Relaxed structures from a DFT study of B in place of Al paired with Sc in place of Al at the 180° domain wall on (11-20) in wurtzite AlN

They can include metastable forms and reference structures, such as a clean host or a free molecule. Learned potentials proposed many of the starting structures, and made any amorphous part.

The defect with the wall at one place (Al118BN120Sc), relaxed in r2SCAN+rVV10:
240
Lattice="9.9454 0 0 0 10.7515 0 -0.0003 2.6871 23.3518" pbc="T T T"
N 2.796 2.967 0.813
Al 4.711 2.979 0.819
N 7.771 2.966 0.813
Al 9.686 2.979 0.816
N 0.308 4.745 0.809
Al 2.224 4.732 0.817
N 5.283 4.742 0.814
Al 7.198 4.729 0.819
N 2.794 8.344 0.812
N 7.77 8.34 0.812
Al 4.71 8.355 0.818
Al 9.685 8.355 0.812
N 0.305 10.122 0.8
Al 2.221 10.108 0.814
N 5.284 10.119 0.813
Al 7.199 10.105 0.819
N 2.805 0.274 2.343
Al 4.697 0.272 2.34
N 7.78 0.274 2.346
Al 9.671 0.273 2.336
N 0.32 2.06 2.345
Al 2.211 2.061 2.341
N 5.293 2.058 2.346
Al 7.184 2.06 2.34
Al 4.697 5.649 2.341
N 7.78 5.65 2.346
Al 9.671 5.649 2.34
N 2.806 5.651 2.345
N 0.32 7.436 2.342
Al 2.211 7.438 2.34
N 5.293 7.435 2.345
Al 7.184 7.436 2.34
N 2.802 2.957 3.897
Al 4.7 2.959 3.896
N 7.775 2.957 3.895
Al 9.672 2.96 3.897
Al 7.186 4.749 3.896
N 0.316 4.753 3.896
Al 2.213 4.75 3.896
N 5.288 4.752 3.896
N 2.801 8.333 3.896
Al 4.7 8.335 3.896
N 7.774 8.333 3.896
Al 9.672 8.336 3.895
N 0.315 10.129 3.894
Al 2.213 10.126 3.895
N 5.287 10.128 3.896
Al 7.186 10.125 3.896
N 0.32 2.059 5.449
N 5.292 2.059 5.447
Al 7.184 2.06 5.449
N 2.806 5.651 5.448
N 7.779 5.65 5.446
N 0.319 7.436 5.447
N 5.292 7.435 5.447
N 2.805 11.026 5.448
N 7.779 11.025 5.447
Al 2.211 2.061 5.452
Al 4.697 5.648 5.452
Al 9.67 5.649 5.452
Al 2.21 7.437 5.452
Al 7.184 7.436 5.451
Al 4.697 11.024 5.451
Al 9.67 11.024 5.452
N 2.792 2.967 6.981
Al 4.707 2.978 6.974
N 7.773 2.966 6.974
Al 9.688 2.98 6.979
N 0.308 4.745 6.982
Al 2.223 4.732 6.976
N 5.281 4.741 6.979
Al 7.197 4.729 6.972
N 2.793 8.343 6.981
N 7.769 8.342 6.978
Al 4.709 8.354 6.975
Al 9.684 8.355 6.976
N 0.307 10.121 6.984
Al 2.223 10.108 6.977
N 5.281 10.118 6.979
Al 7.196 10.105 6.973
Al 2.892 2.044 8.619
Al 7.87 2.041 8.605
N 4.808 2.054 8.61
N 9.785 2.058 8.624
Al 0.41 5.668 8.62
N 2.325 5.655 8.614
Al 5.383 5.666 8.615
N 7.298 5.656 8.606
Al 2.895 7.419 8.618
N 4.811 7.43 8.611
Al 7.868 7.421 8.615
N 9.784 7.434 8.616
Al 0.41 11.044 8.624
N 2.324 11.031 8.614
Al 5.381 11.042 8.616
N 7.298 11.03 8.61
N 2.309 2.962 10.149
Al 5.397 2.959 10.136
N 7.289 2.961 10.12
Al 2.909 4.748 10.141
N 4.801 4.745 10.144
Al 7.881 4.749 10.133
Al 0.424 8.342 10.145
N 2.314 8.341 10.146
Al 5.394 8.338 10.139
N 7.286 8.344 10.14
Al 2.909 10.126 10.143
N 4.8 10.124 10.143
Al 7.882 10.127 10.139
Al 0.42 2.962 10.162
N 9.772 4.749 10.15
N 9.773 10.13 10.157
Al 2.906 2.058 11.695
N 4.797 2.056 11.686
Al 7.874 2.07 11.674
N 9.779 2.07 11.746
N 2.316 5.649 11.693
Al 0.42 5.652 11.701
Al 5.394 5.652 11.693
N 7.29 5.664 11.675
Al 2.903 7.441 11.698
N 4.801 7.442 11.693
Al 7.883 7.441 11.685
N 9.78 7.449 11.703
Al 0.417 11.024 11.718
N 2.313 11.02 11.7
Al 5.393 11.02 11.698
N 7.294 11.019 11.701
N 7.24 3.023 13.142
N 2.346 2.968 13.244
Al 5.358 2.969 13.234
N 9.772 4.749 13.245
Al 2.912 4.763 13.246
N 4.8 4.767 13.247
Al 7.872 4.774 13.223
Al 5.395 8.325 13.248
N 7.296 8.305 13.244
Al 2.906 10.119 13.247
N 4.797 10.116 13.24
Al 7.875 10.095 13.248
Al 0.462 2.981 13.297
Al 0.416 8.329 13.271
N 2.313 8.33 13.255
N 9.78 10.148 13.288
Al 2.85 2.073 14.825
N 4.792 2.068 14.815
Sc 7.89 2.08 14.836
Al 0.421 5.587 14.817
N 2.309 5.642 14.798
Al 5.388 5.633 14.814
N 7.302 5.62 14.82
Al 2.907 7.429 14.803
N 4.808 7.431 14.803
Al 7.877 7.418 14.809
N 9.776 7.396 14.818
N 7.242 10.893 14.807
Al 0.463 11.043 14.849
N 2.347 11.008 14.809
Al 5.359 11 14.806
N 0.036 2.163 14.985
B 0.496 2.952 16.349
N 2.145 2.967 16.372
Al 5.349 2.972 16.381
N 9.85 4.543 16.352
Al 2.848 4.739 16.357
N 4.749 4.748 16.355
Al 7.917 4.729 16.382
Al 0.423 8.314 16.353
N 2.319 8.324 16.354
Al 5.394 8.323 16.358
N 7.29 8.304 16.367
Al 2.913 10.112 16.363
N 4.801 10.112 16.368
Al 7.874 10.086 16.364
N 9.774 10.108 16.35
N 7.203 3.027 16.479
N 9.851 2.158 17.725
Al 2.848 2.068 17.899
N 4.75 2.06 17.906
Al 7.918 2.091 17.905
Al 0.426 5.587 17.892
N 2.313 5.643 17.913
Al 5.391 5.636 17.898
N 7.3 5.646 17.909
Al 2.906 7.429 17.906
N 4.804 7.428 17.908
Al 7.885 7.425 17.913
N 9.782 7.396 17.89
N 2.311 11.018 17.899
Al 5.39 11.034 17.902
N 7.304 11.044 17.897
Al 0.422 11.056 17.86
Al 0.427 2.973 19.396
Al 5.392 2.951 19.445
Al 0.421 8.335 19.432
Al 2.908 10.127 19.447
Al 7.882 10.134 19.447
N 9.78 10.147 19.422
N 7.301 2.949 19.465
N 2.314 2.963 19.459
Al 2.914 4.748 19.456
N 4.812 4.746 19.456
Al 7.878 4.746 19.46
N 9.772 4.748 19.457
N 2.318 8.335 19.451
Al 5.397 8.334 19.45
N 7.298 8.339 19.453
N 4.809 10.127 19.452
Al 5.399 5.649 21.009
Al 0.426 5.652 21.002
N 2.318 5.652 21.003
N 7.288 5.652 21.006
Al 2.911 7.438 21.006
N 4.803 7.435 21.002
Al 7.886 7.438 21.008
N 9.777 7.441 20.993
Al 0.428 11.025 20.99
N 2.318 11.025 20.999
Al 5.398 11.023 21.008
N 7.289 11.024 21.003
Al 2.911 12.811 21.004
N 4.803 12.809 21.002
Al 7.888 12.807 21.01
N 9.779 12.811 20.959
Al 0.412 2.977 22.506
N 2.326 2.966 22.53
Al 5.387 2.977 22.528
N 7.305 2.964 22.536
Al 2.897 4.73 22.529
N 4.814 4.741 22.535
Al 7.872 4.729 22.53
N 9.787 4.743 22.529
N 2.327 8.343 22.533
N 7.3 8.341 22.535
Al 0.413 8.357 22.523
Al 5.384 8.354 22.53
Al 2.897 10.107 22.527
N 4.813 10.118 22.535
Al 7.871 10.104 22.528
N 9.787 10.123 22.523

The defect with the wall at one place (Al118BN120Sc), relaxed in r2SCAN+rVV10:
240
Lattice="9.9454 0 0 0 10.7515 0 -0.0003 2.6871 23.3518" pbc="T T T"
N 2.799 2.963 0.819
Al 4.713 2.978 0.822
N 7.772 2.966 0.813
Al 9.688 2.978 0.826
N 0.317 4.741 0.825
Al 2.23 4.728 0.826
N 5.283 4.742 0.813
Al 7.2 4.728 0.806
N 2.798 8.339 0.82
N 7.772 8.344 0.81
Al 4.714 8.354 0.822
Al 9.687 8.352 0.824
N 0.313 10.117 0.82
Al 2.228 10.104 0.824
N 5.285 10.119 0.816
Al 7.202 10.107 0.818
Al 4.699 0.273 2.344
N 7.783 0.279 2.343
Al 9.674 0.274 2.349
Al 2.214 2.059 2.348
N 5.297 2.059 2.349
Al 7.188 2.062 2.341
Al 4.699 5.647 2.344
N 7.784 5.646 2.319
Al 2.213 7.433 2.349
N 5.297 7.432 2.348
Al 7.19 7.433 2.334
N 2.809 0.273 2.352
N 0.322 2.061 2.357
N 2.809 5.647 2.356
Al 9.674 5.644 2.357
N 0.322 7.432 2.354
N 2.81 2.951 3.904
Al 4.706 2.954 3.905
N 7.774 2.954 3.905
Al 9.675 2.954 3.916
N 0.328 4.743 3.924
Al 2.219 4.742 3.909
N 5.286 4.75 3.902
Al 7.189 4.755 3.868
N 2.808 8.332 3.902
Al 4.703 8.333 3.899
Al 9.675 8.34 3.904
N 7.778 8.351 3.877
N 0.323 10.131 3.905
Al 2.218 10.124 3.905
N 5.289 10.127 3.898
Al 7.187 10.127 3.887
N 7.829 5.723 5.319
Al 7.19 2.022 5.447
Al 7.186 7.464 5.422
N 7.781 10.988 5.445
N 0.327 2.063 5.47
Al 2.219 2.058 5.456
N 5.286 2.054 5.459
N 2.772 5.638 5.471
Al 4.684 5.639 5.46
Al 9.7 5.674 5.468
Al 2.224 7.442 5.457
N 5.284 7.434 5.451
N 0.336 7.453 5.452
N 2.803 11.013 5.464
Al 4.702 11.011 5.457
Al 9.679 11.006 5.47
N 7.829 2.797 7.011
Al 9.7 2.945 7.044
N 2.771 2.97 7.011
Al 4.684 2.962 7.007
N 5.249 4.749 7.011
Al 2.156 4.769 7.046
Sc 7.343 4.771 7.048
N 2.803 8.316 7.028
Al 4.713 8.317 7.018
N 7.782 8.312 7.006
Al 9.675 8.269 7.026
N 0.317 10.08 7.026
Al 2.217 10.109 7.015
N 5.295 10.112 7.008
Al 7.195 10.108 7.008
N 0.192 4.837 7.168
N 0.335 2.036 8.572
Al 7.186 2.017 8.569
Al 2.224 2.054 8.564
N 5.284 2.056 8.556
N 2.823 5.644 8.559
Al 4.698 5.644 8.558
B 9.637 5.692 8.646
N 0.268 7.244 8.574
Al 2.185 7.394 8.562
N 5.34 7.417 8.563
Al 7.25 7.452 8.596
N 2.811 11.016 8.558
Al 4.705 11.012 8.557
N 7.777 10.986 8.574
Al 9.674 11 8.564
N 8.047 5.739 8.728
N 0.268 4.854 9.951
N 2.804 2.982 10.104
Al 4.713 2.973 10.103
N 7.782 2.961 10.099
Al 9.676 2.999 10.064
Al 2.186 4.772 10.075
N 5.34 4.76 10.096
Al 7.25 4.77 10.145
N 2.803 8.319 10.094
Al 4.709 8.321 10.103
Al 9.676 8.286 10.108
N 7.786 8.351 10.145
N 0.325 10.088 10.1
Al 2.221 10.113 10.104
N 5.289 10.118 10.112
Al 7.188 10.122 10.128
N 0.318 2.09 11.627
Al 2.218 2.072 11.647
N 2.803 5.639 11.64
Al 4.709 5.644 11.647
Al 9.675 5.664 11.617
Al 9.682 11.028 11.639
N 5.293 2.067 11.654
Al 7.193 2.069 11.656
N 7.785 5.655 11.701
N 0.328 7.44 11.668
Al 2.222 7.435 11.656
N 5.29 7.437 11.664
Al 7.189 7.441 11.677
N 2.801 11.026 11.652
Al 4.7 11.026 11.655
N 7.783 11.033 11.664
N 2.811 2.962 13.203
Al 4.701 2.961 13.211
N 7.783 2.966 13.209
Al 9.674 2.966 13.198
Al 2.217 4.748 13.2
N 5.294 4.748 13.206
Al 7.186 4.749 13.23
N 0.326 4.751 13.171
N 2.811 8.341 13.205
Al 4.701 8.34 13.215
N 7.784 8.347 13.219
Al 9.675 8.344 13.213
N 0.324 10.133 13.2
Al 2.214 10.128 13.21
N 5.297 10.127 13.207
Al 7.189 10.131 13.217
Al 2.229 2.044 14.73
Al 7.202 2.046 14.736
N 0.314 2.061 14.729
N 5.287 2.057 14.739
N 2.795 5.654 14.732
Al 4.711 5.669 14.732
N 7.774 5.658 14.748
Al 9.69 5.667 14.717
N 0.314 7.433 14.737
Al 2.228 7.42 14.732
N 5.286 7.432 14.741
Al 7.203 7.421 14.741
N 2.799 11.031 14.738
Al 4.715 11.045 14.735
N 7.773 11.035 14.743
Al 9.688 11.048 14.731
Al 0.416 2.979 16.371
N 2.331 2.965 16.368
Al 5.388 2.982 16.376
N 7.304 2.97 16.371
Al 2.899 4.731 16.372
N 4.814 4.745 16.368
Al 7.881 4.733 16.378
N 9.797 4.745 16.36
N 2.331 8.342 16.369
N 7.303 8.345 16.374
Al 0.415 8.355 16.374
Al 5.387 8.357 16.377
Al 2.901 10.107 16.375
N 4.816 10.12 16.37
Al 7.876 10.108 16.377
N 9.792 10.121 16.367
Al 2.915 2.061 17.898
N 4.806 2.06 17.902
Al 7.888 2.062 17.898
N 9.779 2.06 17.899
Al 0.43 5.649 17.894
Al 5.401 5.649 17.897
N 2.32 5.65 17.901
N 7.294 5.651 17.903
Al 2.915 7.436 17.898
N 4.806 7.435 17.903
Al 7.888 7.437 17.899
N 9.779 7.435 17.902
Al 0.429 11.025 17.898
N 2.32 11.026 17.903
Al 5.402 11.026 17.898
N 7.293 11.028 17.903
Al 0.426 2.959 19.452
N 2.324 2.957 19.453
Al 5.399 2.96 19.453
N 7.297 2.958 19.453
Al 2.913 4.749 19.453
Al 7.885 4.75 19.453
N 4.811 4.752 19.452
N 9.784 4.752 19.451
Al 0.426 8.335 19.454
N 2.324 8.333 19.454
Al 5.399 8.335 19.453
N 7.297 8.333 19.452
Al 2.913 10.125 19.454
N 4.811 10.128 19.453
Al 7.885 10.126 19.453
N 9.783 10.128 19.453
Al 0.429 5.647 21.009
N 2.319 5.649 21.004
Al 5.401 5.648 21.009
N 7.293 5.65 21.004
Al 2.914 7.435 21.009
N 4.804 7.434 21.002
Al 7.888 7.436 21.005
N 9.779 7.434 21.006
Al 0.428 11.023 21.009
N 2.319 11.025 21.005
Al 5.401 11.024 21.008
N 7.292 11.026 21.002
Al 2.914 12.811 21.009
N 4.805 12.811 21.003
Al 7.888 12.812 21.008
N 9.779 12.81 21.004
Al 0.415 2.976 22.534
N 2.33 2.964 22.538
Al 5.387 2.978 22.531
N 7.302 2.966 22.534
Al 2.9 4.729 22.533
N 4.815 4.742 22.536
Al 7.876 4.729 22.53
N 9.791 4.742 22.538
N 2.331 8.339 22.54
N 7.299 8.343 22.527
Al 0.415 8.351 22.537
Al 5.384 8.355 22.529
Al 2.899 10.105 22.533
N 4.815 10.119 22.536
Al 7.875 10.105 22.529
N 9.791 10.116 22.538

The defect with the wall at one place (Al118BN120Sc), relaxed in r2SCAN+rVV10:
240
Lattice="9.9454 0 0 0 10.7515 0 -0.0003 2.6871 23.3518" pbc="T T T"
N 2.794 2.966 0.814
Al 4.709 2.979 0.819
N 7.767 2.966 0.813
Al 9.683 2.979 0.82
N 0.307 4.744 0.814
Al 2.223 4.731 0.819
N 5.28 4.743 0.813
Al 7.196 4.73 0.818
N 2.793 8.341 0.814
N 7.767 8.341 0.813
Al 4.709 8.354 0.818
Al 9.683 8.354 0.82
N 0.308 10.119 0.818
Al 2.223 10.106 0.82
N 5.28 10.118 0.812
Al 7.197 10.106 0.816
N 2.803 0.274 2.348
Al 4.694 0.273 2.339
N 7.778 0.275 2.341
Al 9.669 0.273 2.349
N 0.318 2.06 2.349
Al 2.209 2.061 2.343
N 5.291 2.058 2.345
Al 7.182 2.061 2.34
Al 4.695 5.648 2.341
Al 9.668 5.649 2.344
N 2.804 5.65 2.348
N 7.777 5.65 2.345
Al 2.208 7.437 2.344
N 5.29 7.434 2.345
Al 7.182 7.436 2.341
N 0.317 7.437 2.351
N 2.8 2.958 3.898
Al 4.699 2.958 3.897
N 7.772 2.957 3.895
Al 9.669 2.96 3.9
Al 7.184 4.75 3.895
N 0.313 4.754 3.902
Al 2.211 4.75 3.899
N 5.285 4.751 3.896
N 2.798 8.333 3.899
Al 4.696 8.335 3.896
N 7.77 8.333 3.897
Al 9.668 8.338 3.903
N 0.312 10.13 3.911
Al 2.208 10.125 3.899
N 5.284 10.127 3.893
Al 7.184 10.125 3.888
N 5.29 2.055 5.449
N 7.777 5.656 5.442
N 5.289 7.433 5.445
N 2.796 11.026 5.449
Al 4.686 11.022 5.446
N 7.779 11.021 5.433
N 0.319 2.061 5.452
Al 2.208 2.063 5.454
Al 7.184 2.057 5.451
Al 4.693 5.648 5.45
N 2.801 5.652 5.451
Al 9.667 5.655 5.457
N 0.312 7.444 5.46
Al 2.203 7.438 5.455
Al 7.181 7.438 5.453
Al 9.67 11.024 5.476
Al 7.168 10.105 6.944
N 2.792 2.973 6.979
Al 4.709 2.983 6.972
N 7.779 2.98 6.962
Al 9.69 2.987 6.976
Al 2.217 4.737 6.981
N 5.282 4.744 6.975
Al 7.197 4.729 6.962
N 0.304 4.757 6.991
N 2.782 8.337 6.986
Al 4.696 8.342 6.973
N 7.764 8.34 6.991
Al 9.684 8.363 6.998
N 0.308 10.13 7.031
Al 2.229 10.107 6.983
N 5.253 10.104 6.97
N 7.253 11.096 8.509
Al 2.907 2.059 8.619
N 4.811 2.071 8.613
Al 7.864 2.069 8.595
N 9.784 2.056 8.61
N 2.318 5.649 8.624
N 7.311 5.618 8.607
Al 0.404 5.665 8.642
Al 5.39 5.654 8.619
Al 2.895 7.409 8.62
N 4.803 7.414 8.605
Al 7.864 7.383 8.617
N 2.369 11.04 8.609
Al 5.348 11.049 8.599
N 9.786 7.457 8.652
Al 0.469 11.07 8.674
N 2.309 2.959 10.146
Al 2.912 4.74 10.146
N 4.807 4.738 10.149
Al 5.363 8.312 10.145
Al 0.427 2.906 10.159
Al 5.396 2.947 10.156
N 7.301 2.936 10.168
Al 7.883 4.727 10.152
N 9.774 4.707 10.165
N 7.238 8.205 10.153
N 2.345 8.324 10.156
Al 0.468 8.359 10.19
Al 2.861 10.133 10.169
N 4.792 10.126 10.16
Sc 7.897 10.136 10.171
N 0.038 10.225 10.332
N 9.854 1.856 11.697
Al 7.921 2.039 11.727
Al 2.851 2.051 11.704
N 4.752 2.059 11.698
Al 0.426 5.628 11.7
N 2.322 5.636 11.699
Al 5.397 5.636 11.704
N 7.292 5.615 11.711
Al 2.915 7.423 11.71
N 4.803 7.425 11.712
Al 7.876 7.398 11.71
N 9.777 7.421 11.694
B 0.498 11.018 11.698
N 2.149 11.03 11.716
Al 5.354 11.035 11.725
N 7.208 11.088 11.818
N 9.854 10.224 13.07
Al 0.429 2.9 13.236
Al 5.393 2.947 13.241
N 9.784 4.709 13.235
N 2.313 8.33 13.244
Al 5.392 8.346 13.245
Al 0.424 8.369 13.204
N 7.306 8.356 13.241
Al 2.851 10.132 13.243
N 4.752 10.124 13.249
Al 7.92 10.154 13.246
N 2.316 2.955 13.259
N 7.303 2.957 13.252
Al 2.908 4.741 13.251
N 4.807 4.739 13.252
Al 7.887 4.737 13.257
Al 0.429 11.036 14.743
Al 2.915 2.06 14.802
N 4.814 2.057 14.799
Al 7.879 2.058 14.805
N 9.773 2.06 14.801
Al 0.422 5.646 14.779
N 2.319 5.648 14.795
Al 5.398 5.646 14.796
N 7.299 5.652 14.797
Al 2.909 7.439 14.793
N 4.811 7.439 14.795
Al 7.883 7.446 14.792
N 9.781 7.459 14.765
N 2.316 11.027 14.804
Al 5.394 11.014 14.79
N 7.303 11.013 14.807
Al 0.424 2.961 16.343
N 2.323 2.96 16.349
Al 5.396 2.958 16.349
Al 2.909 4.752 16.347
N 4.808 4.751 16.348
Al 7.883 4.753 16.348
N 9.781 4.757 16.339
Al 0.426 8.335 16.331
N 2.322 8.333 16.345
Al 5.396 8.333 16.348
N 7.294 8.332 16.349
Al 2.909 10.126 16.345
N 4.808 10.124 16.347
N 9.783 10.127 16.306
N 7.293 2.962 16.351
Al 7.885 10.122 16.35
Al 2.908 2.062 17.9
N 4.807 2.061 17.9
Al 7.883 2.063 17.901
N 9.78 2.063 17.894
Al 0.423 5.648 17.895
N 2.321 5.647 17.899
Al 5.395 5.646 17.901
N 7.294 5.647 17.9
Al 2.909 7.439 17.898
N 4.807 7.437 17.9
Al 7.882 7.438 17.899
N 9.781 7.442 17.889
Al 0.422 11.021 17.878
N 2.319 11.021 17.896
Al 5.397 11.021 17.898
N 7.296 11.021 17.9
Al 0.423 2.958 19.447
Al 2.909 4.749 19.45
Al 7.882 4.749 19.45
N 9.78 4.752 19.448
Al 0.423 8.335 19.443
Al 5.395 8.334 19.45
Al 2.908 10.126 19.448
Al 7.883 10.125 19.449
N 9.781 10.128 19.438
N 2.32 2.957 19.452
Al 5.395 2.958 19.45
N 7.293 2.957 19.452
N 4.807 4.75 19.452
N 2.32 8.333 19.451
N 7.294 8.333 19.451
N 4.807 10.126 19.451
Al 0.425 5.648 21.005
N 2.315 5.649 21.001
Al 5.397 5.648 21.007
N 7.289 5.649 21.002
Al 2.911 7.435 21.006
N 4.802 7.434 21.001
Al 7.884 7.435 21.006
N 9.775 7.436 20.998
Al 0.424 11.024 21
N 2.315 11.024 21
Al 5.397 11.024 21.006
N 7.289 11.024 21.001
Al 2.91 12.811 21.007
N 4.801 12.81 21.002
Al 7.884 12.811 21.006
N 9.775 12.81 21
Al 0.41 2.977 22.53
N 2.325 2.965 22.535
Al 5.383 2.978 22.528
N 7.298 2.966 22.533
Al 2.896 4.729 22.529
N 4.811 4.742 22.534
Al 7.87 4.73 22.529
N 9.785 4.743 22.534
N 2.325 8.341 22.534
N 7.299 8.341 22.533
Al 0.41 8.354 22.527
Al 5.383 8.354 22.529
Al 2.895 10.105 22.528
N 4.811 10.118 22.533
Al 7.87 10.105 22.528
N 9.786 10.119 22.531

The defect with the wall at one place (Al118BN120Sc), relaxed in r2SCAN+rVV10:
240
Lattice="9.9454 0 0 0 10.7515 0 -0.0003 2.6871 23.3518" pbc="T T T"
N 2.797 2.967 0.814
Al 4.713 2.979 0.819
N 7.771 2.967 0.812
Al 9.686 2.979 0.819
N 0.311 4.744 0.814
Al 2.226 4.731 0.819
N 5.284 4.743 0.813
Al 7.199 4.73 0.818
N 2.797 8.342 0.814
N 7.771 8.342 0.813
Al 4.712 8.354 0.818
Al 9.686 8.354 0.819
N 0.312 10.119 0.816
Al 2.226 10.106 0.82
N 5.284 10.118 0.813
Al 7.2 10.106 0.815
N 2.809 0.275 2.348
Al 4.699 0.273 2.341
N 7.783 0.275 2.339
Al 9.674 0.273 2.345
N 0.323 2.06 2.347
Al 2.214 2.061 2.342
N 5.296 2.059 2.345
Al 7.187 2.06 2.338
Al 4.699 5.649 2.341
Al 9.672 5.649 2.343
N 2.808 5.65 2.347
N 7.782 5.65 2.345
N 0.322 7.436 2.349
Al 2.213 7.437 2.343
N 5.295 7.435 2.345
Al 7.186 7.435 2.34
N 2.806 2.958 3.897
Al 4.705 2.958 3.899
N 7.779 2.959 3.892
Al 9.677 2.959 3.899
N 0.318 4.753 3.9
Al 2.217 4.751 3.9
N 5.291 4.751 3.896
Al 7.19 4.751 3.897
N 2.804 8.334 3.898
Al 4.702 8.334 3.897
N 7.778 8.334 3.894
Al 9.676 8.337 3.904
N 0.321 10.129 3.904
Al 2.218 10.127 3.902
N 5.291 10.126 3.896
Al 7.19 10.125 3.886
Al 2.219 2.063 5.449
N 5.296 2.061 5.448
Al 7.195 2.06 5.441
Al 4.702 5.647 5.446
N 7.777 5.651 5.446
N 5.291 7.44 5.447
Al 7.189 7.441 5.445
Al 4.708 11.021 5.45
N 7.782 11.019 5.426
N 0.321 2.065 5.452
N 2.804 5.648 5.451
Al 9.675 5.652 5.452
N 0.316 7.444 5.461
Al 2.214 7.44 5.451
N 2.809 11.022 5.454
Al 9.679 11.022 5.462
N 2.818 2.967 6.997
Al 4.707 2.958 7.002
N 7.785 2.978 6.983
Al 9.674 2.971 7.002
N 5.294 4.745 6.997
Al 7.186 4.749 6.995
N 0.323 4.76 7.007
Al 2.212 4.751 7.006
N 2.805 8.336 7.005
Al 4.695 8.335 7
N 7.776 8.33 7.009
Al 9.671 8.336 7.024
N 0.334 10.12 7.025
Al 2.22 10.122 7.008
N 5.301 10.122 7.008
Al 7.198 10.127 6.979
N 7.841 11.085 8.43
N 5.294 2.049 8.533
N 0.332 2.076 8.519
Al 2.238 2.057 8.525
Al 7.212 2.062 8.509
N 2.786 5.649 8.541
N 7.773 5.624 8.534
Al 4.7 5.651 8.525
Al 2.224 7.42 8.538
N 5.256 7.416 8.519
Al 7.172 7.374 8.518
N 2.798 11.036 8.538
Al 4.706 11.037 8.538
Al 9.688 5.662 8.551
N 0.303 7.45 8.572
Al 9.75 11.068 8.565
Al 0.415 2.918 10.186
N 7.31 2.932 10.187
N 2.324 2.962 10.168
Al 5.379 2.955 10.182
Al 2.897 4.72 10.175
N 4.816 4.728 10.163
Al 7.866 4.706 10.179
N 9.78 4.696 10.182
N 7.25 8.193 10.175
N 2.35 8.341 10.174
Al 5.343 8.313 10.172
Al 0.441 8.398 10.213
Al 2.831 10.13 10.187
N 4.817 10.117 10.189
Sc 7.803 10.124 10.216
N 9.936 10.245 10.316
N 9.842 1.855 11.696
Al 2.845 2.048 11.702
Al 7.917 2.042 11.731
N 4.739 2.055 11.703
Al 0.424 5.631 11.689
N 2.313 5.641 11.698
Al 5.396 5.632 11.698
N 7.286 5.614 11.716
Al 2.908 7.425 11.704
N 4.791 7.415 11.714
Al 7.88 7.39 11.709
N 9.772 7.422 11.691
B 0.471 11.027 11.681
N 2.125 11.033 11.709
Al 5.343 11.04 11.743
N 7.187 11.109 11.86
N 9.842 10.223 13.07
Al 0.423 2.903 13.238
Al 5.389 2.949 13.245
N 9.781 4.713 13.233
N 2.304 8.329 13.243
Al 5.384 8.344 13.247
Al 0.417 8.37 13.206
N 7.299 8.355 13.241
Al 2.836 10.13 13.242
N 2.309 2.954 13.259
N 7.298 2.962 13.259
Al 2.903 4.741 13.251
N 4.801 4.74 13.251
Al 7.885 4.737 13.262
N 4.738 10.121 13.257
Al 7.912 10.155 13.262
Al 0.421 11.036 14.743
Al 2.909 2.061 14.802
N 4.808 2.056 14.8
Al 7.872 2.059 14.809
N 9.767 2.061 14.801
Al 0.417 5.647 14.778
N 2.315 5.648 14.795
Al 5.393 5.645 14.796
N 7.294 5.654 14.799
Al 2.904 7.44 14.793
N 4.805 7.438 14.796
Al 7.877 7.447 14.794
N 9.775 7.459 14.766
N 2.307 11.028 14.803
Al 5.386 11.012 14.796
N 7.295 11.013 14.82
Al 0.42 2.962 16.343
N 2.318 2.96 16.35
Al 2.905 4.752 16.347
N 4.804 4.75 16.348
Al 7.88 4.754 16.35
N 9.777 4.757 16.339
Al 0.421 8.335 16.332
N 2.318 8.333 16.345
Al 5.391 8.333 16.35
Al 2.903 10.126 16.346
N 9.779 10.127 16.308
Al 5.392 2.958 16.351
N 7.289 2.962 16.355
N 7.289 8.332 16.351
N 4.802 10.124 16.351
Al 7.881 10.122 16.357
Al 2.905 2.062 17.901
N 4.804 2.061 17.901
Al 7.88 2.063 17.902
N 9.777 2.063 17.895
Al 0.421 5.648 17.895
N 2.318 5.647 17.899
Al 5.393 5.645 17.901
N 7.291 5.647 17.902
Al 2.906 7.438 17.899
N 4.804 7.437 17.901
Al 7.879 7.437 17.9
N 9.778 7.441 17.889
Al 0.419 11.021 17.879
N 2.316 11.021 17.897
Al 5.393 11.021 17.901
N 7.293 11.022 17.905
Al 0.421 2.958 19.447
Al 2.907 4.749 19.45
N 9.779 4.751 19.448
Al 0.422 8.335 19.444
Al 2.906 10.125 19.448
N 9.779 10.128 19.439
N 2.319 2.957 19.453
Al 5.394 2.958 19.451
N 7.292 2.958 19.454
Al 7.881 4.749 19.451
N 4.805 4.75 19.453
N 2.319 8.333 19.451
Al 5.394 8.334 19.451
N 7.292 8.333 19.453
N 4.805 10.126 19.453
Al 7.881 10.125 19.452
Al 0.425 5.648 21.005
N 2.316 5.649 21.002
Al 5.398 5.648 21.007
N 7.289 5.649 21.002
Al 2.911 7.436 21.006
N 4.802 7.434 21.002
Al 7.884 7.435 21.006
N 9.775 7.435 20.998
Al 0.425 11.023 21
N 2.315 11.025 21
Al 5.397 11.023 21.007
N 7.289 11.025 21.003
Al 2.911 12.811 21.007
N 4.802 12.809 21.003
Al 7.884 12.811 21.007
N 9.775 12.81 21
Al 0.412 2.977 22.529
N 2.327 2.965 22.535
Al 5.384 2.978 22.529
N 7.3 2.966 22.532
Al 2.898 4.73 22.529
N 4.813 4.742 22.534
Al 7.872 4.729 22.528
N 9.787 4.742 22.533
N 2.327 8.341 22.534
N 7.3 8.341 22.534
Al 0.412 8.354 22.527
Al 5.384 8.354 22.529
Al 2.897 10.106 22.529
N 4.813 10.117 22.534
Al 7.872 10.105 22.529
N 9.787 10.118 22.531
